Relaxed structures: Y3PtZn3Si2

The outermost plane of Y on both faces of a (10-10) film of Y3PtZn3Si2 was replaced by La, Tb or Lu. The film has 18 atoms in its cell. They relaxed, at the in-plane lattice that an earlier step gave it.

A (10-10) film of Y3PtZn3Si2, about 12 Å thick (on the ordered crystal's own axes), relaxed in PBEsol:
18
Lattice="6.7731 0 0 0 4.2189 0 0 0 23.7483" pbc="T T F"
Y 4.817 0 6.569
Si 6.676 2.109 6.949
Zn 2.447 2.109 7.717
Y 0.575 0 8.85
Pt 3.414 0 8.936
Zn 5.061 2.109 8.951
Zn 2.619 2.109 10.401
Si 0.032 2.109 10.894
Y 4.837 0 11.394
Y 1.451 0 12.354
Si 3.418 2.109 12.854
Zn 6.005 2.109 13.347
Pt 0.028 0 14.812
Zn 1.674 2.109 14.797
Y 3.962 0 14.899
Zn 5.834 2.109 16.032
Si 3.29 2.109 16.799
Y 1.431 0 17.179

A (10-10) film of Y3PtZn3Si2, about 12 Å thick (on the ordered crystal's own axes), relaxed in r2SCAN:
18
Lattice="6.7731 0 0 0 4.2189 0 0 0 23.7483" pbc="T T F"
Y 4.825 0 6.475
Si 6.686 2.109 6.872
Zn 2.458 2.109 7.642
Y 0.574 0 8.802
Pt 3.423 0 8.872
Zn 5.062 2.109 8.894
Zn 2.606 2.109 10.369
Si 0.025 2.109 10.883
Y 4.82 0 11.373
Y 1.434 0 12.375
Si 3.411 2.109 12.865
Zn 5.992 2.109 13.379
Pt 0.036 0 14.876
Y 3.961 0 14.947
Zn 1.675 2.109 14.855
Zn 5.845 2.109 16.106
Si 3.299 2.109 16.877
Y 1.438 0 17.274

A (10-10) film of Y3PtZn3Si2, about 12 Å thick (on the ordered crystal's own axes), with La for the outermost Y, relaxed in PBEsol:
18
Lattice="6.7731 0 0 0 4.2189 0 0 0 23.6103" pbc="T T F"
La 4.751 0 6.314
Si 6.729 2.109 6.871
Zn 2.437 2.109 7.696
Y 0.573 0 8.786
Pt 3.433 0 8.883
Zn 5.063 2.109 8.854
Zn 2.616 2.109 10.345
Si 0.034 2.109 10.819
Y 4.843 0 11.328
Y 1.457 0 12.282
Si 3.421 2.109 12.792
Zn 6.002 2.109 13.266
Pt 0.046 0 14.727
Y 3.959 0 14.824
Zn 1.677 2.109 14.757
Zn 5.823 2.109 15.914
Si 3.342 2.109 16.74
La 1.365 0 17.297

A (10-10) film of Y3PtZn3Si2, about 12 Å thick (on the ordered crystal's own axes), with La for the outermost Y, relaxed in r2SCAN:
18
Lattice="6.7731 0 0 0 4.2189 0 0 0 23.6103" pbc="T T F"
La 4.77 0 6.201
Si 6.746 2.109 6.788
Zn 2.45 2.109 7.628
Y 0.571 0 8.738
Pt 3.44 0 8.816
Zn 5.06 2.109 8.789
Zn 2.598 2.109 10.316
Si 0.022 2.109 10.807
Y 4.822 0 11.305
Y 1.436 0 12.305
Si 3.408 2.109 12.804
Zn 5.984 2.109 13.294
Pt 0.053 0 14.795
Zn 1.674 2.109 14.821
Y 3.958 0 14.872
Zn 5.837 2.109 15.983
Si 3.359 2.109 16.822
La 1.384 0 17.41

A (10-10) film of Y3PtZn3Si2, about 12 Å thick (on the ordered crystal's own axes), with Lu for the outermost Y, relaxed in PBEsol:
18
Lattice="6.7731 0 0 0 4.2189 0 0 0 23.6103" pbc="T T F"
Lu 4.838 0 6.575
Si 6.65 2.109 6.884
Zn 2.443 2.109 7.631
Y 0.571 0 8.777
Pt 3.413 0 8.849
Zn 5.064 2.109 8.906
Zn 2.625 2.109 10.324
Si 0.036 2.109 10.83
Y 4.838 0 11.325
Y 1.451 0 12.285
Si 3.423 2.109 12.78
Zn 6.012 2.109 13.286
Zn 1.678 2.109 14.704
Pt 0.027 0 14.761
Y 3.958 0 14.833
Zn 5.83 2.109 15.979
Si 3.263 2.109 16.727
Lu 1.452 0 17.036

A (10-10) film of Y3PtZn3Si2, about 12 Å thick (on the ordered crystal's own axes), with Lu for the outermost Y, relaxed in r2SCAN:
18
Lattice="6.7731 0 0 0 4.2189 0 0 0 23.6103" pbc="T T F"
Lu 4.846 0 6.492
Si 6.652 2.109 6.807
Zn 2.454 2.109 7.555
Y 0.571 0 8.729
Pt 3.421 0 8.785
Zn 5.066 2.109 8.85
Zn 2.615 2.109 10.293
Si 0.031 2.109 10.818
Y 4.823 0 11.304
Y 1.436 0 12.306
Si 3.418 2.109 12.792
Zn 6.002 2.109 13.317
Pt 0.034 0 14.825
Zn 1.679 2.109 14.76
Y 3.958 0 14.881
Zn 5.84 2.109 16.055
Si 3.266 2.109 16.803
Lu 1.459 0 17.119
